Relaxed structures: amorphous SiO2/HfO2 with an oxide layer of 75% Ti and 25% Po

Each slab has the added oxide between SiO2 below and HfO2 above. Learned potentials melted, quenched and relaxed it. DFT then relaxed only its middle, for up to 12 steps.

A slab (Hf24O112Po2Si24Ti6), relaxed in r2SCAN:
168
Lattice="10.5 0 0 0 10.5 0 0 0 29" pbc="T T F"
O 3.287 2.171 5.229
O 3.533 9.895 5.173
O 1.272 0.677 5.262
O 3.229 7.18 5.522
O 9.991 2.781 5.616
O 2.45 4.68 5.74
Si 2.821 0.724 5.776
O 5.011 3.895 5.917
O 9.232 0.253 5.965
Si 0.002 1.269 6.023
O 7.404 2.807 6.072
Si 3.462 3.5 6.136
Si 3.416 8.642 6.204
Si 2.376 6.126 6.434
Si 8.826 3.444 6.544
O 8.62 5.064 6.643
O 0.836 6.633 6.596
Si 6.089 3.212 6.92
O 1.993 8.897 6.999
O 4.726 8.61 7.137
O 7.237 9.408 7.091
O 6.768 6.92 7.336
Si 8.752 9.887 7.265
O 3.221 0.674 7.382
O 9.786 8.64 7.437
Si 0.744 7.982 7.526
O 0.48 1.343 7.582
O 5.498 1.942 7.742
O 3.233 3.182 7.735
Si 7.53 5.58 7.758
Si 6.188 8.374 7.754
O 3.021 6.167 7.949
O 6.457 4.384 7.971
O 9.069 2.975 8.086
Si 3.953 1.817 8.284
O 8.807 0.345 8.584
Si 9.789 1.639 8.643
O 1.101 7.587 9.058
O 8.284 5.841 9.162
Si 2.596 6.997 9.323
O 6.172 8.58 9.34
O 3.586 8.237 9.665
O 3.887 1.49 9.832
O 10.288 1.662 10.175
O 10.324 4.582 10.289
Si 4.987 8.554 10.43
Si 8.779 5.115 10.504
O 2.529 6.119 10.685
O 7.834 3.856 10.91
Si 4.694 1.087 11.183
O 4.989 9.998 11.165
O 5.984 2.035 11.332
O 1.996 3.237 11.445
O 5.249 7.338 11.44
Si 0.585 4.029 11.602
O 8.85 6.195 11.711
Si 10.155 1.482 11.787
Si 6.662 3.393 11.937
O 5.623 4.644 12.016
O 8.904 0.575 12.224
Si 2.082 6.414 12.222
O 1.091 0.974 12.415
O 3.674 1.341 12.414
O 10.064 3.014 12.357
O 1.202 7.726 12.546
Si 2.273 2.121 12.62
O 0.915 5.3 12.566
Ti 5.184 6.202 12.85
Ti 9.93 7.051 12.925
O 3.36 6.265 13.198
O 9.126 8.629 13.156
O 7.145 3.105 13.457
Si 8.635 10.115 13.526
O 7.043 10.004 13.877
O 5.766 7.568 13.986
O 2.281 2.794 14.07
O 9.749 6.23 14.489
O 9.555 0.214 14.72
O 5.313 5.03 14.721
Si 6.082 8.987 14.72
Po 2.603 9.91 14.897
O 4.618 9.71 14.991
O 4.704 2.383 15.232
O 9.997 3.216 15.3
Hf 6.476 3.308 15.288
Ti 9.511 4.915 15.735
Ti 3.126 2.81 15.777
Ti 9.451 1.601 15.939
Po 4.231 6.284 15.933
O 2.223 1.027 16.041
O 7.587 1.75 16.107
O 7.701 4.767 16.097
O 6.762 8.534 16.096
O 2.15 8.515 16.198
O 2.914 4.725 16.331
O 10.39 5.428 17.174
O 10.362 1.219 17.395
O 5.535 6.111 17.483
O 3.466 2.542 17.678
O 5.985 3.234 17.667
O 3.177 6.801 17.906
O 8.419 10.234 17.936
Hf 7.208 8.647 18.004
O 3.286 10.127 17.995
O 5.969 10.356 17.959
O 8.536 3.235 18.101
O 8.103 6.761 18.082
Hf 7.165 1.51 18.222
O 1.15 3.282 18.221
Hf 7.223 4.867 18.213
Ti 2.204 8.543 18.232
Hf 1.842 1.292 18.294
Hf 1.669 5.254 18.254
O 0.853 7.248 18.693
O 0.933 9.788 18.658
Hf 4.528 3.149 19.334
Hf 4.574 6.592 19.438
O 5.737 8.286 19.391
Hf 4.622 10.229 19.447
Hf 9.993 3.216 19.502
Hf 9.606 6.642 19.477
Hf 9.724 10.391 19.479
O 5.723 1.578 19.703
O 3.173 4.91 19.748
O 5.731 4.903 19.668
O 0.409 5.031 19.838
O 3.195 1.426 19.923
O 0.494 1.475 19.903
O 8.411 1.46 19.913
O 8.415 4.962 19.932
O 3.215 8.418 19.892
O 8.719 8.52 19.883
O 4.344 3.205 21.565
O 9.596 3.2 21.581
O 4.345 6.707 21.561
O 9.596 6.702 21.581
O 4.343 10.208 21.564
O 9.594 10.199 21.578
O 1.818 3.205 21.763
O 7.07 3.208 21.77
O 1.815 6.705 21.758
O 7.072 6.71 21.77
O 1.816 10.202 21.76
O 7.068 10.212 21.771
Hf 2.935 1.455 22.046
Hf 2.934 4.957 22.045
Hf 2.934 8.455 22.043
Hf 8.186 1.458 22.065
Hf 8.187 4.958 22.066
Hf 8.186 8.461 22.064
Hf 5.596 6.71 23.15
Hf 0.355 3.202 23.16
Hf 5.596 3.209 23.152
Hf 0.354 6.703 23.16
Hf 0.354 10.201 23.158
Hf 5.595 10.21 23.153
O 4.305 1.462 23.521
O 9.564 1.452 23.534
O 4.303 4.962 23.519
O 9.559 4.951 23.538
O 4.304 8.46 23.517
O 9.559 8.459 23.537
O 1.506 1.452 23.577
O 6.746 1.462 23.587
O 1.502 4.956 23.578
O 6.744 4.96 23.582
O 1.503 8.45 23.578
O 6.744 8.461 23.583

A slab (Hf24O112Po2Si24Ti6), relaxed in r2SCAN:
168
Lattice="10.5 0 0 0 10.5 0 0 0 29" pbc="T T F"
O 6.418 1.572 5.277
O 6.151 4.342 5.303
O 4.098 6.416 5.278
O 1.29 6.825 5.322
O 9.166 7.465 5.423
O 8.534 3.008 5.45
O 7.341 9.453 5.584
O 0.769 2.7 5.849
Si 6.956 3.012 5.846
O 4.811 10.078 5.842
O 10.021 4.987 5.912
Si 5.498 5.743 5.91
O 6.619 6.899 5.854
Si 6.309 0.128 6.037
Si 2.75 7.057 6.017
Si 10.364 6.546 6.053
Si 7.791 7.989 6.137
O 2.774 8.665 6.248
O 2.642 0.963 6.307
Si 9.867 3.431 6.258
Si 3.431 10.082 6.671
Si 2.055 2.389 6.805
O 3.116 3.634 6.826
O 5.06 5.32 7.417
O 2.64 6.227 7.411
O 6.863 2.955 7.48
O 6.517 0.387 7.621
O 10.346 6.828 7.664
O 8.091 8.083 7.745
O 9.66 3.035 7.832
Si 3.524 4.917 7.77
O 3.594 10.123 8.277
O 1.585 2.335 8.364
Si 6.589 1.735 8.507
Si 9.029 7.041 8.584
O 8.13 5.674 8.758
Si 0.171 2.666 9.054
O 5.146 2.174 9.15
O 3.68 4.415 9.305
Si 3.236 9.275 9.649
O 7.591 1.533 9.744
O 4.338 8.045 9.651
O 9.53 7.898 9.866
O 1.694 8.729 9.929
O 10.291 1.458 10.031
Si 4.866 3.531 10.01
O 0.313 3.96 9.98
O 6.342 4.297 10.119
Si 7.447 5.448 10.225
O 0.864 6.308 10.575
O 6.664 6.856 10.614
Si 0.482 7.873 10.644
Si 5.115 7.343 10.884
O 3.595 10.172 10.956
Si 0.022 5.033 11.106
O 8.821 5.269 11.206
Si 7.368 1.03 11.277
O 6.19 10.443 11.332
O 4.461 3.11 11.505
O 4.285 6.104 11.464
Si 10.097 1.243 11.638
O 8.741 0.318 11.757
Si 4.809 10.003 12.034
O 0.852 0.464 12.217
O 0.033 8.166 12.202
O 5.095 8.367 12.193
O 6.988 2.252 12.25
O 9.748 2.621 12.425
O 0.576 4.756 12.602
Ti 5.629 3.244 12.942
O 6.2 4.954 12.989
Po 8.717 7.61 13.045
O 4.372 0.361 13.328
Ti 4.545 5.899 13.274
O 2.228 2.526 13.41
Hf 2.139 0.469 13.698
O 2.661 6.306 13.747
Ti 9.432 3.903 13.77
O 3.974 4.266 13.815
O 2.193 8.978 13.751
Ti 1.946 4.147 13.893
O 9.034 5.845 14.121
O 8.705 8.862 14.529
Si 2.096 7.603 14.566
O 5.544 2.627 14.728
O 8.509 2.879 14.838
O 0.378 3.782 14.966
O 5.121 6.377 15.038
O 0.578 0.717 15.133
O 0.639 7.248 15.12
O 5.539 9.039 15.106
O 7.321 0.446 15.36
Hf 5.27 0.755 15.53
O 3.217 0.459 15.623
Hf 9.171 1.14 15.737
O 2.572 4.004 15.85
Si 4.764 7.776 15.828
Hf 4.526 4.142 15.948
O 3.136 7.851 15.851
Ti 9.7 6.662 16.183
O 8 7.163 16.341
Hf 7.329 9.059 16.416
Hf 0.98 3.482 17.026
Po 1.786 10.394 17.005
O 4.724 2.45 17.055
O 9.124 10.027 17.07
O 10.094 5.082 17.176
O 9.696 2.282 17.345
O 5.499 7.867 17.253
O 5.754 10.497 17.359
O 4.428 5.318 17.508
O 1.843 1.745 17.72
O 10.271 7.553 17.661
O 3.327 9.409 18.257
O 1.806 4.614 18.524
O 7.393 8.884 18.621
O 7.052 2.464 18.837
Hf 5.413 9.128 18.886
Hf 5.167 2.168 18.973
Hf 0.126 5.87 19.014
Hf 9.354 9.11 18.994
O 0.973 9.565 19.059
Hf 3.524 5.574 19.213
Hf 8.909 2.304 19.287
O 1.876 6.968 19.397
O 9.836 4.012 19.745
Ti 2.389 8.698 19.682
O 4.86 0.389 19.84
O 9.482 0.477 19.8
O 4.482 3.867 19.806
O 4.381 7.5 19.786
O 9.67 7.36 19.947
O 3.17 2.154 21.473
O 8.42 2.154 21.476
O 3.17 5.657 21.473
O 8.42 5.655 21.475
O 3.171 9.154 21.473
O 8.42 9.153 21.475
O 0.447 2.152 21.675
O 5.699 2.154 21.671
O 0.448 5.651 21.674
O 5.699 5.653 21.67
O 0.448 9.152 21.672
O 5.698 9.154 21.67
Hf 4.587 0.405 21.957
Hf 9.837 0.4 21.96
Hf 4.587 3.904 21.956
Hf 9.836 3.901 21.961
Hf 4.586 7.404 21.956
Hf 9.836 7.401 21.961
Hf 1.923 2.151 23.06
Hf 7.173 2.152 23.061
Hf 1.924 5.651 23.06
Hf 7.173 5.653 23.061
Hf 1.925 9.15 23.059
Hf 7.172 9.153 23.06
O 3.22 0.403 23.43
O 8.469 0.402 23.433
O 3.219 3.903 23.428
O 8.468 3.904 23.434
O 3.22 7.404 23.431
O 8.469 7.404 23.435
O 0.778 0.4 23.486
O 6.027 0.404 23.482
O 0.778 3.901 23.488
O 6.027 3.904 23.484
O 0.78 7.401 23.485
O 6.028 7.404 23.482

A slab (Hf24O112Po2Si24Ti6), relaxed in r2SCAN:
168
Lattice="10.5 0 0 0 10.5 0 0 0 29" pbc="T T F"
O 2.559 4.74 5.215
O 4.433 6.752 5.229
O 5.259 4.156 5.284
O 10.474 4.151 5.552
Si 4.066 5.213 5.662
O 2.59 8.597 5.661
O 5.133 9.379 5.724
O 5.955 1.586 5.769
O 10.284 9.016 5.939
O 7.864 3.404 5.962
Si 6.244 3.152 6.149
Si 4.122 8.143 6.068
Si 1.242 4.993 6.166
O 0.971 6.608 6.198
O 7.634 10.082 6.226
Si 6.064 0.06 6.383
Si 1.165 8.214 6.369
Si 9.262 3.897 6.627
Si 8.955 9.348 6.865
O 3.843 5.244 7.261
O 9.126 5.378 7.269
O 8.441 7.936 7.439
O 5.896 3.523 7.695
O 1.379 4.453 7.718
O 4.256 7.725 7.666
O 9.848 2.943 7.841
O 5.434 0.229 7.883
O 1.408 8.662 7.902
O 6.817 6.023 8.042
Si 8.358 6.497 8.119
O 9.446 10.3 8.079
Si 3.867 6.323 8.455
Si 0.545 3.571 8.815
Si 6.134 4.733 8.756
O 3.305 0.493 9.115
O 2.538 6.739 9.169
Si 4.9 0.353 9.369
O 4.868 5.522 9.454
Si 1.378 7.876 9.505
Si 9.864 9.998 9.567
O 1.588 2.716 9.666
O 8.805 6.439 9.666
O 10.331 8.513 9.745
O 0.629 0.465 9.794
O 6.835 3.941 10.029
O 10.296 4.374 10.02
O 5.554 1.614 10.14
Si 2.156 0.125 10.155
O 5.123 9.561 10.357
O 2.222 9.028 10.545
Si 10.005 5.859 10.604
O 0.847 6.711 10.659
O 8.677 10.256 10.655
Si 6.082 2.872 11.005
Si 1.491 2.47 11.263
O 2.411 1.126 11.444
O 4.794 3.67 11.593
O 0.074 2.169 12.014
O 2.144 3.735 12.013
Si 5.237 9.35 11.96
Si 8.306 9.764 12.137
O 9.519 5.845 12.162
O 6.889 2.338 12.315
O 6.741 9.695 12.388
O 4.847 7.847 12.48
Si 3.628 3.79 12.65
O 8.907 8.376 12.649
O 0.541 10.13 12.662
O 4.252 10.318 12.806
O 8.743 0.542 13.135
Si 10.328 1.006 13.106
Po 2.112 8.976 13.128
Si 9.699 7.075 13.209
O 3.62 5.231 13.423
O 0.734 7.515 13.579
O 3.649 2.575 13.743
Ti 4.623 6.73 13.943
Ti 7.079 1.798 14.084
Ti 3.946 0.883 14.472
O 0.223 1.51 14.574
O 9.04 6.525 14.579
O 5.962 0.499 14.744
O 6.038 6.09 14.725
O 2.49 10.277 14.697
O 6.448 3.229 14.941
Po 2.024 4.386 15.348
O 3.798 7.592 15.31
O 9.428 3.814 15.532
O 8.196 1.303 15.62
Ti 9.835 2.15 16.029
O 0.969 5.991 15.96
O 3.834 4.684 16.125
Hf 5.898 4.668 16.148
Ti 9.368 5.599 16.103
O 4.058 1.558 16.15
Ti 6.993 10.36 16.436
O 1.183 2.963 16.647
O 6.148 8.666 16.776
O 7.669 5.483 16.894
O 9.42 7.406 17.133
O 8.43 9.797 17.349
Hf 4.062 7.63 17.35
O 2.248 8.553 17.618
O 6.096 0.66 17.798
O 9.922 1.418 17.831
Hf 7.545 7.518 17.839
O 10.171 5.175 17.876
O 5.658 6.378 17.922
Hf 4.424 1.924 18.037
O 5.604 3.606 17.957
O 2.697 6.19 18.016
Hf 0.751 7.111 18.004
O 2.622 0.714 18.172
Hf 1.22 2.149 18.536
O 3.019 3.231 18.712
O 4.33 8.9 19.064
O 0.354 8.834 19.161
Hf 9.339 10.293 19.204
Hf 2.299 9.7 19.334
Hf 6.204 4.909 19.433
O 7.597 8.742 19.435
O 7.765 3.608 19.561
Hf 9.41 4.587 19.587
Hf 2.497 4.944 19.553
Hf 6.039 10.061 19.573
O 7.841 6.161 19.71
O 0.706 3.578 19.804
O 4.558 1.003 19.936
O 0.835 6.229 19.92
O 0.75 0.702 19.953
O 7.766 0.751 19.99
O 4.328 5.642 20.06
O 2.549 4.908 21.605
O 6.051 4.908 21.606
O 9.552 4.908 21.604
O 2.551 10.157 21.607
O 6.049 10.157 21.607
O 9.553 10.157 21.607
O 2.551 2.182 21.799
O 6.051 2.183 21.801
O 9.548 2.183 21.799
O 2.55 7.434 21.797
O 6.051 7.434 21.8
O 9.55 7.434 21.799
Hf 0.799 1.068 22.089
Hf 4.3 1.068 22.09
Hf 7.799 1.068 22.09
Hf 0.799 6.318 22.087
Hf 4.3 6.319 22.088
Hf 7.8 6.319 22.088
Hf 2.551 3.654 23.188
Hf 6.051 3.655 23.189
Hf 9.55 3.655 23.188
Hf 2.551 8.904 23.189
Hf 6.051 8.904 23.19
Hf 9.552 8.904 23.19
O 0.8 2.507 23.611
O 4.3 2.507 23.614
O 7.8 2.506 23.617
O 0.799 4.948 23.562
O 4.299 4.948 23.562
O 7.802 4.948 23.561
O 0.801 7.756 23.613
O 4.299 7.756 23.614
O 7.801 7.756 23.616
O 0.801 10.198 23.564
O 4.3 10.198 23.565
O 7.8 10.197 23.564

A slab (Hf24O112Po2Si24Ti6), relaxed in r2SCAN:
168
Lattice="10.5 0 0 0 10.5 0 0 0 29" pbc="T T F"
O 8.712 0.802 5.216
O 0.924 1.578 5.331
O 3.571 0.845 5.383
O 3.072 6.178 5.372
O 9.361 3.34 5.458
O 2.744 3.464 5.472
O 6.132 10.405 5.614
O 8.337 8.736 5.658
Si 9.87 1.815 5.796
O 0.664 5.128 5.779
O 4.128 8.732 5.842
Si 2.43 1.911 5.9
O 8.807 6.131 5.868
Si 2.249 4.91 6.021
Si 7.721 10.218 5.96
Si 4.583 10.281 6.141
Si 9.651 4.77 6.202
Si 3.612 7.319 6.428
Si 8.448 7.494 6.698
O 4.711 6.505 7.307
O 9.931 1.533 7.4
O 7.008 7.413 7.392
O 2.352 7.602 7.438
O 2.51 1.845 7.527
O 2.392 4.998 7.645
O 7.852 10.403 7.572
O 4.439 0.126 7.744
O 9.295 4.494 7.775
O 9.434 7.773 7.976
O 7.606 2.42 8.068
O 6.715 4.896 8.156
Si 6.062 6.389 8.167
Si 8.604 1.15 8.253
Si 3.667 1.329 8.546
Si 7.96 3.932 8.527
Si 2.115 6.365 8.477
O 4.771 2.489 8.922
O 0.747 6.706 9.243
Si 9.905 7.537 9.457
O 5.79 6.9 9.685
O 9.068 0.824 9.759
O 2.925 5.876 9.814
O 3.176 0.621 9.894
O 8.47 3.854 10.091
O 10.077 8.927 10.216
O 0.639 4.245 10.338
O 8.858 6.64 10.286
Si 4.624 3.176 10.422
O 5.414 4.555 10.55
O 3.072 3.485 10.844
Si 2.121 4.799 10.763
Si 9.939 10.421 10.789
O 0.944 0.432 11.026
O 2.513 8.72 11.004
Si 9.747 3.904 11.096
Si 5.561 6.08 11.08
Si 2.447 10.353 11.11
O 5.283 2.146 11.48
Si 8.488 6.427 11.85
O 9.98 2.592 11.99
O 6.934 6.087 11.951
O 1.804 5.629 12.128
O 4.417 6.613 12.076
O 9.18 10.436 12.231
O 9.394 5.069 12.285
O 3.177 0.257 12.502
Po 2.562 7.482 12.695
O 8.91 7.647 12.758
O 7.421 2.234 13.032
Si 5.82 2.4 12.984
Ti 9.077 1.675 13.336
O 0.779 8.882 13.386
O 5.376 3.855 13.512
O 4.894 9.111 13.693
Ti 9.607 9.095 13.714
Si 4.113 0.065 13.801
O 5.205 1.246 13.933
Hf 10.243 4.788 14.545
O 1.096 6.399 14.459
O 9.302 0.321 14.641
O 9.672 2.836 14.713
O 5.971 6.78 14.818
Ti 5.17 5.031 14.893
Si 5.031 8.124 15.006
O 3.298 0.088 15.163
O 8.64 5.567 15.23
O 3.477 7.65 15.231
O 8.728 8.337 15.319
O 3.445 5.117 15.439
Ti 2.169 6.38 15.904
O 0.934 1.068 16.138
Ti 7.999 6.996 16.119
O 0.773 4.646 16.194
O 5.747 8.875 16.234
O 7.449 1.467 16.293
O 6.017 4.384 16.279
O 1.201 8.696 16.344
Hf 9.498 1.348 16.455
Ti 2.081 10.273 16.523
Po 5.732 1.459 17.223
O 9.316 3.11 17.744
O 1.492 6.509 17.746
O 6.754 6.747 17.661
O 9.269 6.971 17.665
O 9.27 10.121 17.74
O 4.108 3.417 17.842
O 3.772 9.819 17.755
O 4.257 6.643 17.986
Hf 0.283 8.469 18.137
Hf 0.435 4.447 18.183
Hf 5.459 4.899 18.197
Hf 5.413 8.44 18.191
O 1.297 10.327 18.376
O 1.37 2.77 18.465
O 6.366 10.467 18.493
O 6.468 2.754 18.599
Hf 2.998 3.179 19.447
Hf 8.223 3.241 19.441
Hf 8.103 6.703 19.362
Hf 8.177 10.073 19.432
O 7.007 4.993 19.518
Hf 2.818 6.587 19.457
Hf 2.859 10.013 19.521
O 1.641 8.228 19.647
O 6.933 8.349 19.585
O 1.749 4.91 19.697
O 9.511 4.909 19.774
O 3.796 1.332 19.913
O 4.189 8.404 19.942
O 9.45 8.433 19.884
O 8.948 1.391 19.954
O 4.26 4.916 19.958
O 2.969 3.133 21.593
O 8.223 3.151 21.592
O 2.974 6.622 21.599
O 8.226 6.651 21.591
O 2.968 10.146 21.602
O 8.221 10.14 21.6
O 0.246 3.144 21.794
O 5.498 3.142 21.78
O 0.253 6.645 21.791
O 5.499 6.639 21.782
O 0.247 10.142 21.807
O 5.493 10.143 21.796
Hf 4.377 1.394 22.082
Hf 9.634 1.394 22.085
Hf 4.378 4.889 22.077
Hf 9.633 4.897 22.078
Hf 4.385 8.388 22.08
Hf 9.633 8.392 22.09
Hf 1.717 3.14 23.181
Hf 6.962 3.146 23.173
Hf 1.717 6.636 23.183
Hf 6.967 6.642 23.173
Hf 1.718 10.14 23.19
Hf 6.965 10.144 23.181
O 8.254 1.401 23.547
O 8.254 4.901 23.544
O 3.009 8.384 23.547
O 0.567 1.395 23.615
O 3.008 1.393 23.559
O 5.815 1.399 23.606
O 0.564 4.895 23.611
O 3.007 4.88 23.553
O 5.812 4.893 23.602
O 0.569 8.387 23.62
O 5.818 8.39 23.604
O 8.257 8.393 23.556

A slab (Hf24O112Po2Si24Ti6), relaxed in r2SCAN:
168
Lattice="10.5 0 0 0 10.5 0 0 0 29" pbc="T T F"
O 4.519 5.859 5.172
O 6.736 7.377 5.311
O 4.384 8.617 5.274
O 4.951 3.143 5.506
O 8.844 5.83 5.649
O 5.227 0.574 5.708
Si 5.155 7.275 5.695
O 8.979 3.137 5.848
O 2.621 10.382 5.961
O 0.638 4.596 6.105
Si 4.517 4.554 6.163
Si 8.043 7.101 6.246
Si 4.161 9.939 6.18
O 9.036 8.365 6.308
O 8.569 0.456 6.354
O 1.422 2.11 6.416
Si 9.541 4.578 6.365
Si 5.426 1.963 6.523
Si 8.461 1.982 6.87
O 3.075 4.313 6.856
Si 1.598 0.597 6.996
Si 1.624 3.633 6.97
O 6.899 2.22 7.089
Si 9.264 9.726 7.144
O 0.322 10.137 7.189
O 5.689 4.797 7.27
O 5.017 7.252 7.321
O 7.51 6.721 7.743
O 4.37 9.854 7.82
O 4.508 1.939 7.877
O 9.303 4.631 7.998
Si 6.006 6.187 8.042
O 9.339 2.092 8.251
O 2.257 0.732 8.475
O 1.1 3.578 8.523
O 8.564 9.489 8.612
Si 3.866 0.668 8.661
Si 10.008 3.449 8.883
O 5.879 6.11 9.669
O 6.769 0.274 9.927
Si 7.892 9.626 10.057
O 4.248 0.613 10.201
O 9.593 3.621 10.413
O 7.248 8.203 10.438
Si 6.128 7.155 10.903
Si 5.644 0.697 11.006
O 4.722 7.874 11.206
O 8.863 10.053 11.285
O 5.962 2.216 11.475
O 1.458 3.535 11.484
Si 10.45 4.074 11.687
O 0.134 5.684 11.851
O 2.58 6.642 11.944
O 2.554 9.22 11.87
O 0.298 1.086 12.198
Si 3.497 7.951 12.241
O 6.633 6.513 12.329
O 5.683 10.232 12.3
O 3.118 1.49 12.361
Si 9.511 0.194 12.615
Ti 1.899 0.197 12.656
Ti 2.685 3.213 12.764
Si 1.362 6.109 12.829
Si 5.746 2.965 12.879
O 4.407 3.864 12.85
O 9.68 3.61 13.03
O 7.034 3.852 13.205
O 10.369 9.531 13.427
O 8.423 0.844 13.664
O 1.917 4.874 13.746
Si 7.213 6.779 13.82
O 3.924 7.913 13.816
Si 8.442 4.081 13.949
O 0.814 7.133 13.924
O 8.022 8.194 13.93
O 5.565 1.853 14.105
O 8.435 5.715 14.192
Po 6.425 10.404 14.279
Ti 9.868 8.074 14.419
O 2.403 10.45 14.388
O 2.136 2.55 14.454
O 6.153 6.767 15.042
Ti 3.69 1.577 15.273
O 8.529 3.283 15.337
O 4.821 0.069 15.688
Hf 2.125 4.187 15.706
Hf 4.309 7.38 15.699
Ti 8.921 1.56 15.941
O 0.067 0.908 16.015
O 10.458 8.586 15.975
Hf 1.461 9.914 16.038
O 7.614 0.25 16.136
O 3.916 3.126 16.051
O 3.387 5.699 16.088
O 0.403 4.962 16.461
O 3.198 8.753 16.692
O 2.687 0.983 16.79
O 8.463 7.322 17.464
Po 7.306 5.649 17.567
O 5.175 6.757 17.647
O 8.621 1.923 17.726
O 2.094 3.853 17.929
Hf 4.027 10.427 17.921
O 5.578 1.304 17.962
O 5.732 9.261 17.962
O 1.983 6.375 18.14
Hf 7.26 0.162 18.243
O 5.504 4.163 18.173
Ti 0.447 5.179 18.243
O 1.457 9.661 18.168
O 9.006 4.638 18.318
Hf 3.799 5.269 18.308
O 9.217 9.806 18.355
Si 0.155 10.29 18.917
O 0.325 1.322 19.361
O 3.583 1.369 19.427
O 0.038 6.749 19.417
Hf 5.466 7.882 19.449
Hf 8.866 7.883 19.364
Hf 2.053 2.593 19.547
Hf 5.532 2.646 19.494
Hf 8.851 2.901 19.499
O 7.13 6.57 19.457
Hf 2.004 7.838 19.471
O 3.704 9.176 19.725
O 7.306 1.434 19.803
O 3.782 6.665 19.803
O 0.304 3.889 19.894
O 7.222 9.145 19.946
O 3.673 3.913 19.992
O 7.198 3.884 20.062
O 0.235 9.158 20.097
O 1.975 2.746 21.645
O 5.467 2.744 21.647
O 8.962 2.744 21.647
O 1.971 8.002 21.62
O 5.465 7.998 21.625
O 8.963 7.999 21.621
O 1.974 0.029 21.819
O 5.476 0.027 21.822
O 8.972 0.028 21.82
O 1.971 5.273 21.83
O 5.467 5.271 21.841
O 8.968 5.27 21.836
Hf 0.22 4.158 22.128
Hf 3.719 4.155 22.133
Hf 7.216 4.157 22.134
Hf 0.222 9.413 22.099
Hf 3.723 9.41 22.1
Hf 7.222 9.409 22.103
Hf 1.975 1.489 23.223
Hf 5.474 1.489 23.226
Hf 8.972 1.488 23.224
Hf 1.971 6.751 23.209
Hf 5.467 6.751 23.216
Hf 8.969 6.751 23.212
O 0.223 0.34 23.637
O 3.725 0.339 23.637
O 7.226 0.34 23.642
O 0.221 2.784 23.598
O 3.721 2.783 23.607
O 7.216 2.785 23.608
O 0.221 5.603 23.645
O 0.218 8.043 23.571
O 3.717 8.043 23.578
O 7.216 8.043 23.579
O 3.716 5.601 23.653
O 7.219 5.603 23.651
